Relaxed structures: amorphous Zr64Ti8Nb6Te22 oxide

A learned potential made each cell by melting and quenching, and DFT then relaxed it at 0 K.

A cell of the glass, with its volume free (Nb2O67Te7Ti3Zr21), relaxed in r2SCAN+rVV10:
100
Lattice="10.908 0 0 0 10.908 0 0 0 10.908" pbc="T T T"
O 8.235 9.243 0.213
Zr 4.575 7.131 0.352
O 2.622 10.571 0.5
O 9.63 6.974 0.568
O 6.595 6.264 0.835
O 4.921 3.201 1.031
O 10.376 3.946 1.098
O 2.662 8.117 1.097
O 7.172 1.273 1.373
O 7.348 3.745 1.466
O 5.538 8.593 1.508
Zr 9.972 9.035 1.476
Zr 6.909 10.149 1.637
Zr 0.113 5.86 1.657
O 4.846 0.529 1.799
Te 10.594 2.266 1.916
O 9.095 10.769 2.089
Nb 6.038 2.445 2.255
O 4.536 6.232 2.25
Te 2.69 9.491 2.47
O 7.9 8.271 2.615
Ti 6.398 7.076 2.668
O 10.656 7.603 2.735
O 0.875 9.978 2.678
O 1.678 5.669 2.87
O 1.061 2.825 3.04
O 9.145 2.353 3.144
O 7.596 5.983 3.625
O 10.101 5.278 3.699
O 6.968 10.731 3.72
Ti 8.897 0.24 3.897
O 6.474 3.659 3.903
Zr 3.391 6.423 3.941
O 2.425 8.252 3.922
O 5.012 1.843 4.043
O 5.379 7.788 4.054
O 3.277 4.267 4.155
Zr 9.167 7.347 4.159
Zr 8.458 4.081 4.29
O 9.407 9.429 4.355
Te 3.172 1.146 4.51
Zr 1.071 4.403 4.459
O 10.593 0.668 4.629
Zr 0.457 9.662 5.225
Zr 4.875 3.873 5.281
O 4.248 10.652 5.306
O 8.217 1.256 5.445
O 10.461 3.351 5.421
O 1.786 5.948 5.547
Zr 6.296 0.458 5.612
O 4.627 5.962 5.61
O 10.715 7.717 5.557
O 1.893 0.235 5.812
O 3.359 2.407 5.904
O 8.061 7.243 5.92
Zr 6.055 7.662 5.945
O 8.016 4.482 6.134
Zr 10.075 1.643 6.411
O 5.96 2.406 6.445
O 6.677 9.557 6.468
O 1.931 8.689 6.579
Ti 0.875 6.964 6.891
O 10.307 10.347 6.93
Zr 3.151 10.155 7.204
O 4.564 8.368 7.322
O 10.372 5.875 7.372
O 4.362 4.154 7.477
Zr 8.334 5.893 7.514
O 5.219 0.38 7.612
O 6.246 6.366 7.561
O 0.563 2.19 7.833
O 8.697 2.192 7.928
Nb 4.785 2.376 7.948
O 2.101 5.717 8.094
Zr 4.279 6.2 8.175
O 3.086 1.41 8.348
O 8.69 7.871 8.643
O 0.612 7.994 8.625
Zr 5.956 9.56 8.615
O 1.425 10.453 8.65
O 7.876 10.553 8.641
Zr 10.064 9.458 8.75
Te 1.406 1.48 9.312
O 3.866 9.903 9.293
O 5.906 2.722 9.37
Te 0.947 4.874 9.359
Te 8.319 1.283 9.492
O 7.853 5.31 9.52
O 3.333 7.393 9.608
O 10.045 0.539 9.708
O 2.121 3.464 9.758
O 5.981 7.941 9.816
O 4.818 5.425 9.981
Zr 2.026 8.868 10.01
Zr 7.939 7.277 10.452
O 5.944 10.612 10.515
Zr 6.426 4.34 10.757
O 0.15 9.289 10.758
Te 4.266 0.581 10.887
O 1.333 5.911 10.883

A cell of the glass, with its volume free (Nb2O67Te8Ti2Zr21), relaxed in r2SCAN+rVV10:
100
Lattice="11.1433 0 0 0 11.1433 0 0 0 11.1433" pbc="T T T"
Zr 8.387 0.954 0.109
O 10.715 6.656 0.082
Zr 6.586 9.017 0.176
O 10.718 9.257 0.174
O 2.311 9.96 0.156
O 1.44 4.668 0.382
O 6.746 5.232 0.355
O 7.001 2.496 0.615
O 10.226 0.681 0.799
Nb 2.053 2.821 0.848
O 4.453 8.951 0.868
Te 10.813 4.93 1.029
O 1.783 7.518 1.129
O 1.714 0.882 1.429
Te 3.515 10.678 1.443
O 6.862 10.672 1.59
O 7.252 7.886 1.657
Zr 0.048 8.181 1.832
O 4.73 6.4 1.916
O 0.267 2.962 2.051
Zr 6.629 6.128 2.184
O 8.648 1.626 2.349
O 3.028 3.343 2.393
Te 7.267 2.893 2.458
O 8.258 4.497 2.454
Zr 3.262 7.544 2.493
Zr 10.88 1.179 2.742
O 2.838 9.66 2.822
O 10.832 10.089 2.779
O 9.953 6.862 2.866
O 2.269 5.831 3.445
Te 6.701 10.772 3.483
O 1.056 8.041 3.75
O 5.632 9.299 3.836
Te 10.124 5.343 3.967
O 6.179 5.45 4.12
O 8.267 9.964 4.104
O 1.269 0.505 4.215
Nb 2.672 4.067 4.202
O 9.945 1.755 4.538
O 3.723 7.742 4.567
Zr 0.354 9.753 4.653
O 3.672 2.581 4.886
O 1.109 3.53 4.996
O 8.687 5.857 4.987
Ti 2.739 1.044 5.273
O 7.726 3.247 5.301
O 4.058 10.988 5.309
O 0.115 6.038 5.447
Zr 2.003 7.073 5.369
O 9.927 8.357 5.542
Ti 6.855 4.953 5.688
O 3.036 5.233 5.756
Zr 4.638 9.12 5.772
Te 9.047 2.135 6.108
O 1.782 9.082 6.092
Zr 8.598 9.822 6.152
O 7.933 0.639 6.251
O 10.599 10.644 6.339
O 6.521 9.247 6.547
O 5.465 4.595 6.725
Zr 9.539 6.756 6.844
O 2.005 0.902 6.897
Zr 0.962 4.495 7.004
O 7.531 6.309 6.97
O 4.682 7.447 7.114
O 10.023 4.726 7.227
O 1.801 6.434 7.451
Zr 3.981 5.627 7.741
Zr 1.089 10.29 7.719
O 0.399 2.679 7.834
O 8.555 8.595 7.795
O 3.957 9.961 7.905
O 2.759 3.989 8.035
Zr 6.621 7.7 8.166
O 4.257 1.704 8.269
Te 5.213 0.165 8.528
O 10.55 7.343 8.574
Zr 2.228 2.166 8.822
O 8.098 4.432 9.038
O 5.701 5.849 9.041
O 1.624 8.723 9.018
Zr 10.012 3.477 9.098
O 0.482 4.877 9.135
O 10.642 10.437 9.059
O 1.98 0.173 9.251
O 8.928 1.788 9.581
Zr 1.155 6.671 9.598
O 5.497 8.58 9.589
O 3.222 6.818 9.663
Zr 9.514 8.719 9.737
Te 6.46 4.314 9.905
Zr 3.495 8.852 9.857
O 7.778 7.729 10.051
O 4.823 10.913 10.327
O 0.772 2.136 10.401
O 8.039 10.251 10.457
O 3.292 2.651 10.671
Zr 0.591 11.095 10.747
O 9.761 3.922 11.067

A cell of the glass, with its volume free (Nb2O67Te7Ti3Zr21), relaxed in r2SCAN+rVV10:
100
Lattice="11.1 0 0 0 11.1 0 0 0 11.1" pbc="T T T"
O 7.007 5.509 0.056
Zr 8.753 6.797 0.107
O 1.225 10.214 0.249
O 5.598 9.181 0.725
O 3.869 1.446 0.896
O 8.805 0.526 1.134
O 9.962 5.464 1.062
O 7.121 2.759 1.249
Te 0.196 4.139 1.158
O 2.04 7.656 1.262
Nb 4.564 10.53 1.358
O 4.096 4.031 1.56
Zr 3.314 6.041 1.683
O 8.064 7.603 1.652
Ti 1.315 9.15 1.816
Zr 6.38 4.57 1.943
O 10.528 9.768 1.878
O 1.612 5.023 1.961
O 5.441 6.355 2.274
O 3.019 9.878 2.352
O 1.772 2.088 2.455
Te 3.643 2.453 2.571
O 5.404 0.322 2.76
O 10.633 3.742 2.99
O 7.48 9.66 3.034
O 7.769 5.273 3.193
Zr 9.141 10.718 3.159
Zr 6.998 7.6 3.315
O 5.647 3.585 3.573
O 5.197 8.666 3.603
O 1.164 8.643 3.713
O 3.209 6.425 3.807
O 9.458 7.145 3.97
O 10.295 1.177 4.054
O 2.408 3.775 4.298
Zr 9.625 4.991 4.274
Zr 3.296 8.601 4.282
Zr 0.856 2.322 4.38
O 7.815 0.625 4.517
O 0.514 5.927 4.5
Zr 6.066 10.517 4.461
O 9.968 9.692 4.687
Te 10.821 8.034 4.962
O 3.874 10.324 5.045
O 8.227 3.568 5.072
Zr 6.318 4.468 5.156
Te 2.286 5.439 5.203
O 6.715 6.471 5.169
O 7.286 8.914 5.315
Zr 9.05 1.826 5.586
O 10.687 3.361 5.601
O 1.853 1.234 5.792
O 5.489 0.828 5.949
O 2.454 7.73 5.939
O 4.462 4.827 6.013
O 9.313 5.789 6.283
O 5.051 8.003 6.521
Zr 3.471 0.436 6.661
Te 6.907 7.754 6.738
O 6.394 3.443 6.956
O 10.246 0.79 7.063
O 7.852 1.094 7.279
O 9.632 8.578 7.443
Ti 6.128 1.661 7.497
O 4.052 2.236 7.497
Zr 3.43 7.708 7.704
O 3.019 9.785 7.659
Te 9.879 4.873 7.795
O 7.027 9.551 7.822
Zr 4.607 4.173 7.941
O 0.418 5.869 7.869
Zr 8.937 10.402 7.877
O 3.097 5.699 8.147
O 0.662 3.359 8.408
Zr 0.394 1.403 8.512
O 5.231 0.268 8.55
O 5.867 5.72 8.561
Zr 10.847 7.781 8.798
O 2.309 0.842 8.887
O 0.049 10.131 8.972
Ti 1.794 4.68 9.111
O 9.351 6.192 9.113
O 1.773 8 9.072
O 5.778 2.693 9.306
O 4.809 8.253 9.257
Zr 2.185 9.948 9.548
O 3.198 3.513 9.573
Zr 6.149 9.789 9.742
Zr 4.162 1.621 9.844
O 8.388 10.519 9.813
Nb 5.766 6.631 10.139
O 7.214 7.926 10.098
O 10.556 1.251 10.211
O 3.893 10.552 10.521
O 1.009 5.233 10.554
O 10.109 8.298 10.597
O 4.144 6.199 10.947
O 6.174 0.498 11.032
Te 7.73 1.606 11.043
Zr 10.229 10.45 11.01

A cell of the glass, with its volume free (Nb2O67Te7Ti3Zr21), relaxed in r2SCAN+rVV10:
100
Lattice="11.001 0 0 0 11.001 0 0 0 11.001" pbc="T T T"
O 7.293 6.456 0.145
O 0.057 1.627 0.228
O 8.52 3.382 0.237
O 2.173 3.823 0.179
O 3.921 5.733 0.596
O 4.617 8.445 0.575
O 6.974 9.69 0.72
O 7.243 1.059 0.757
Te 4.133 3.843 0.754
O 1.313 6.323 0.972
Zr 1.519 0.052 1.158
O 3.263 1.029 1.337
Zr 9.269 1.514 1.26
O 10.389 10.289 1.327
Zr 6.322 7.809 1.429
Te 0.247 4.836 1.496
O 9.69 5.905 1.635
Te 9.657 8.546 1.617
Zr 7.861 4.873 1.663
Zr 2.983 7.592 1.717
O 5.889 4.292 1.79
O 2.159 9.337 1.922
Te 6.678 10.889 2.307
O 9.987 2.827 2.51
O 3.38 3.797 2.521
O 7.21 6.542 2.807
O 8.397 0.38 2.894
O 1.187 1.285 2.902
O 4.785 7.572 2.85
O 10.942 7.988 2.935
O 6.906 9.045 3.091
Zr 3.284 1.644 3.246
O 7.836 3.834 3.348
O 0.612 4.833 3.411
O 2.468 6.588 3.485
O 5.316 2.137 3.585
Ti 6.101 3.73 3.733
Zr 0.271 2.725 4.077
O 3.556 0.063 4.293
Zr 3.079 4.826 4.378
O 5.121 5.237 4.354
Zr 6.149 7.461 4.369
Zr 0.719 7.02 4.635
O 2.31 2.95 4.659
O 10.148 1.256 4.991
Te 10.2 10.218 4.953
O 1.013 10.323 5.106
O 7.581 5.998 5.471
O 5.105 9.369 5.507
O 6.423 3.399 5.737
O 2.213 8.058 5.707
O 7.599 8.523 5.681
O 1.756 5.583 5.794
O 10.251 5.995 5.769
O 10.32 8.358 5.76
Zr 3.057 9.948 5.796
O 10.73 3.485 5.978
O 5.146 7.016 6.21
Te 6.311 1.478 6.401
Nb 8.822 7.139 6.461
O 3.974 4.736 6.646
Zr 6.102 5.208 6.743
O 9.676 10.744 6.835
Zr 9.967 1.92 6.977
Zr 3.171 6.794 7.012
Zr 6.156 8.881 7.138
O 2.62 0.189 7.278
O 7.93 2.057 7.334
O 4.807 2.05 7.352
Zr 0.142 4.994 7.479
O 7.124 6.971 7.69
O 6.472 10.841 7.71
O 1.591 3.466 7.758
O 3.819 8.868 7.755
Ti 3.42 3.29 7.915
O 8.768 8.762 8.149
O 9.474 6.226 8.169
O 1.585 6.416 8.196
O 0.056 1.054 8.465
O 9.884 3.358 8.508
O 6.851 4.587 8.521
Te 10.144 10.142 8.681
O 4.235 6.688 8.883
Ti 2.97 0.234 9.04
O 3.739 4.346 9.245
Zr 7.874 3.147 9.271
O 2.784 1.989 9.376
O 6.296 8.606 9.401
O 6.434 1.87 9.541
Zr 8.161 7.242 9.481
O 8.773 0.05 9.601
Zr 0.844 2.749 9.723
O 0.479 4.791 9.709
Nb 4.215 8.402 9.682
O 4.557 10.497 9.759
Zr 6.626 10.955 9.918
Zr 2.313 5.766 10.058
O 1.762 10.547 10.153
O 2.559 7.831 10.456
O 9.695 8.115 10.727

A cell of the glass, with its volume free (Nb2O67Te7Ti3Zr21), relaxed in r2SCAN+rVV10:
100
Lattice="10.9576 0 0 0 10.9576 0 0 0 10.9576" pbc="T T T"
O 0.07 4.439 0.147
O 9.075 10.407 0.061
O 2.811 10.373 0.225
O 5.535 4.314 0.338
O 2.302 6.162 0.436
Zr 1.805 8.433 0.6
Zr 9.627 8.37 0.633
Te 4.545 6.83 0.663
O 5.667 8.428 0.928
O 9.182 6.237 1.039
O 7.969 3.927 1.125
O 5.283 10.817 1.112
O 0.317 9.732 1.417
Ti 9.718 4.277 1.48
Zr 0.448 0.911 1.826
Te 4.066 1.194 1.77
O 6.71 6.16 1.767
O 5.662 2.195 1.895
O 1.695 2.504 1.996
O 3.537 7.898 2.028
O 10.239 2.624 2.101
Te 7.885 0.778 2.235
Zr 6.003 4.207 2.433
O 1.127 7.656 2.416
O 9.374 8.268 2.685
O 9.665 0.253 2.887
O 4.38 5.24 3.002
Zr 5.35 9.08 2.973
O 10.077 4.979 3.127
Zr 8.314 6.548 3.197
O 7.116 10.307 3.191
O 1.334 0.018 3.491
Zr 0.754 3.557 3.499
Zr 0.104 9.252 3.516
O 4.274 10.715 3.549
O 7.897 1.92 3.696
O 1.889 5.248 3.658
Ti 2.469 7.137 3.701
O 6.865 7.927 3.876
O 7.357 4.81 3.975
O 5.352 3.196 4.188
O 4.179 8.039 4.328
O 2.572 2.628 4.446
Zr 3.629 4.369 4.719
O 1.439 8.291 4.735
O 10.736 2.473 4.9
Zr 3.059 0.686 4.973
O 9.691 9.871 5.044
Zr 9.142 1.018 5.206
O 8.812 6.923 5.203
Ti 6.692 3.778 5.332
Zr 7.832 8.949 5.446
O 3.095 6.321 5.54
O 7.823 2.489 5.991
O 4.6 1.243 6.099
O 5.793 9.333 6.079
O 5.111 4.56 6.167
O 3.176 9.856 6.235
O 7.668 10.905 6.197
O 1.481 0.742 6.344
O 1.855 4.259 6.352
Zr 4.267 7.919 6.372
Zr 0.621 2.625 6.882
O 7.465 4.732 6.922
O 0.228 6.674 6.929
Te 1.394 9.577 6.945
Zr 9.279 6.046 7.013
Zr 5.799 0.2 7.224
O 9.843 1.481 7.189
O 10.041 4.118 7.337
Nb 1.944 5.957 7.275
O 6.07 7.14 7.304
O 8.493 8.338 7.382
O 2.418 7.978 7.506
Zr 8.386 2.919 7.916
Zr 5.602 5.175 8.044
O 3.795 6.072 7.951
O 6.714 1.679 8.263
O 1.549 2.385 8.651
Nb 7.247 7.92 8.727
O 1.558 10.236 8.707
O 4.262 0.158 8.873
O 4.622 3.518 8.896
O 8.455 6.214 8.872
O 6.27 9.553 8.946
O 1.377 5.268 8.963
O 7.159 4.033 9.384
Te 9.932 0.353 9.599
Zr 2.464 0.898 9.568
O 9.081 1.995 9.754
O 5.967 6.546 9.775
Te 5.783 2.738 10.142
O 3.655 8.061 10.334
Zr 4.754 9.784 10.407
O 0.221 7.95 10.48
O 7.941 7.99 10.522
Te 1.858 4.513 10.606
O 0.489 0.927 10.666
Zr 7.545 5.64 10.839
O 3.761 1.955 10.922
